Relaxed point defects in MgPH (C2)

Each is one defect in a periodic cell, named by the atoms that it adds and removes. Nearby atoms may have rearranged, and its site needn't be the most stable one. Unless it was free, the lattice is the bulk crystal's, which may come from another functional.

Na in place of one Mg atom (H36Mg35NaP36, charge -1), relaxed in r2SCAN:
108
Lattice="0 12.1063 0 -10.535 6.0532 0.0159 -5.1967 0 14.6993" pbc="T T T"
P -0.004 3.564 0.011
P -3.512 5.612 0.005
P -7.037 7.619 0.01
P -3.515 9.672 0.014
P -7.022 11.666 0.015
P -10.529 13.689 0.024
P -3.481 13.67 0.033
P -7.024 15.714 0.015
H -2.489 4.639 0.092
H -6.011 6.646 0.076
H -9.511 8.648 0.114
H -2.49 8.699 0.09
H -6.006 10.686 0.107
H -9.52 12.706 0.147
H -2.47 12.684 0.139
H -5.993 14.749 0.1
Na -10.684 6.123 2.359
Mg -3.593 2.046 2.598
Mg -7.164 4.096 2.577
Mg -3.645 6.065 2.554
Mg -7.161 8.033 2.585
Mg -10.706 10.059 2.591
Mg -3.598 10.093 2.587
Mg -7.148 12.122 2.559
Mg -10.695 14.182 2.573
P -1.3 6.058 3.642
P -4.816 4.043 3.673
P -4.811 8.066 3.674
P -8.329 10.082 3.665
P -4.808 12.108 3.676
P -8.327 14.131 3.667
P -1.346 2.108 3.811
P -8.242 6.057 3.794
P -1.338 10.03 3.766
Mg -2.49 4.095 4.836
Mg -5.956 6.063 4.849
Mg -9.512 8.046 4.796
Mg -2.477 8.056 4.813
Mg -5.987 10.095 4.774
Mg -9.502 12.119 4.767
Mg -2.418 12.118 4.778
Mg -5.987 14.142 4.778
Mg -9.52 16.193 4.791
H -7.149 8.656 7.219
H -10.655 10.684 7.214
H -3.621 10.695 7.249
H -7.145 12.718 7.243
H -3.635 2.646 7.284
H -7.13 4.653 7.296
H -3.631 6.604 7.291
H -10.649 6.679 7.29
P -6.119 9.628 7.321
P -9.632 11.662 7.32
P -6.112 13.688 7.327
H -10.646 14.729 7.27
P -13.119 17.714 7.341
P -6.083 5.604 7.407
P -9.606 7.64 7.372
H -5.095 8.656 7.415
P -13.141 9.672 7.394
H -8.604 10.694 7.412
H -12.111 12.651 7.443
H -5.09 12.714 7.422
P -13.132 13.626 7.369
H -8.591 14.723 7.448
P -9.613 15.698 7.36
H -12.105 16.732 7.444
H -5.082 4.612 7.533
H -8.595 6.655 7.47
H -12.116 8.699 7.452
Mg -6.254 2.044 9.861
Mg -9.748 4.026 9.904
Mg -13.233 6.061 9.863
Mg -6.233 6.055 9.938
Mg -9.746 8.075 9.91
Mg -13.257 10.111 9.913
Mg -6.258 10.058 9.855
Mg -9.775 12.106 9.863
Mg -13.246 14.091 9.89
P -3.882 10.051 10.913
P -7.436 12.091 10.94
P -3.894 2.018 10.967
P -10.922 6.037 11.039
P -10.919 10.077 11.042
P -10.917 14.106 11.048
P -7.413 4.014 11.056
P -7.41 8.065 11.055
P -14.431 12.094 11.08
Mg -5.067 12.089 11.995
Mg -5.061 4.013 12.17
Mg -8.588 6.054 12.169
Mg -12.109 8.067 12.164
Mg -5.049 8.109 12.169
Mg -8.573 10.12 12.172
Mg -12.083 12.106 12.183
Mg -8.57 14.089 12.176
Mg -12.124 16.138 12.158
H -6.201 10.571 14.226
P -5.211 11.572 14.414
H -14.689 16.686 14.455
H -6.219 2.585 14.575
H -9.739 4.641 14.611
H -13.262 6.646 14.61
H -6.229 6.674 14.611
H -9.745 8.701 14.636
H -13.258 10.703 14.631
H -9.726 12.714 14.681
H -13.246 14.734 14.654
